Relaxed structures: R-3m Sb2Te2Se(0001) on R-3c Al2O3(0001)

4 cells of Sb2Te2Se(0001) on 3 of Al2O3(0001), with [11-20] along [10-10]; the film is strained by −2.1% and −2.1% in the plane and +2.4% along its normal. The learned potential PET-MAD placed the film on the substrate, for up to three pairs of terminations. DFT then relaxed up to 6 Å on each side of the interface, with the rest of the substrate held and the rest of the film rigid, and the same atoms of each slab alone.

The strained slab of R-3m Sb2Te2Se(0001) alone (24 Sb, 12 Se and 24 Te atoms), relaxed in r2SCAN+rVV10:
60
Lattice="0 8.2256 0 -7.1236 -4.1128 0 0 0 43.2" pbc="T T F"
Te -6.924 -2.631 7.622
Te -3.363 -0.575 7.622
Te -6.924 1.482 7.622
Te -3.363 3.538 7.622
Sb -5.726 -0.556 9.387
Sb -2.164 1.5 9.387
Sb -5.726 3.557 9.387
Sb -2.164 5.613 9.387
Se -4.55 1.483 11.214
Se -0.988 3.54 11.214
Se -4.55 5.596 11.214
Se -0.988 7.652 11.214
Sb -6.922 -2.621 13.041
Sb -3.36 -0.565 13.041
Sb -6.922 1.491 13.041
Sb -3.36 3.548 13.041
Te -5.735 -0.567 14.813
Te -2.174 1.489 14.813
Te -5.735 3.545 14.813
Te -2.174 5.602 14.813
Te -4.542 -2.621 18.006
Te -0.981 -0.565 18.006
Te -4.542 1.492 18.006
Te -0.981 3.548 18.006
Sb -6.917 -2.622 19.776
Sb -3.356 -0.565 19.776
Sb -6.917 1.491 19.776
Sb -3.356 3.548 19.776
Se -5.732 -0.566 21.6
Se -2.17 1.49 21.6
Se -5.732 3.547 21.6
Se -2.17 5.603 21.6
Sb -4.548 -2.621 23.423
Sb -0.986 -0.565 23.423
Sb -4.548 1.491 23.423
Sb -0.986 3.548 23.423
Te -6.923 -2.624 25.195
Te -3.361 -0.567 25.195
Te -6.923 1.489 25.195
Te -3.361 3.545 25.195
Te -5.73 -0.565 28.387
Te -2.168 1.492 28.387
Te -5.73 3.548 28.387
Te -2.168 5.605 28.387
Sb -4.543 -2.622 30.158
Sb -0.981 -0.565 30.158
Sb -4.543 1.491 30.158
Sb -0.981 3.547 30.158
Se -6.916 -2.621 31.993
Se -3.354 -0.565 31.993
Se -6.916 1.492 31.993
Se -3.354 3.548 31.993
Sb -5.734 -0.564 33.829
Sb -2.172 1.492 33.829
Sb -5.734 3.549 33.829
Sb -2.172 5.605 33.829
Te -4.546 -2.625 35.59
Te -0.984 -0.569 35.59
Te -4.546 1.488 35.59
Te -0.984 3.544 35.59
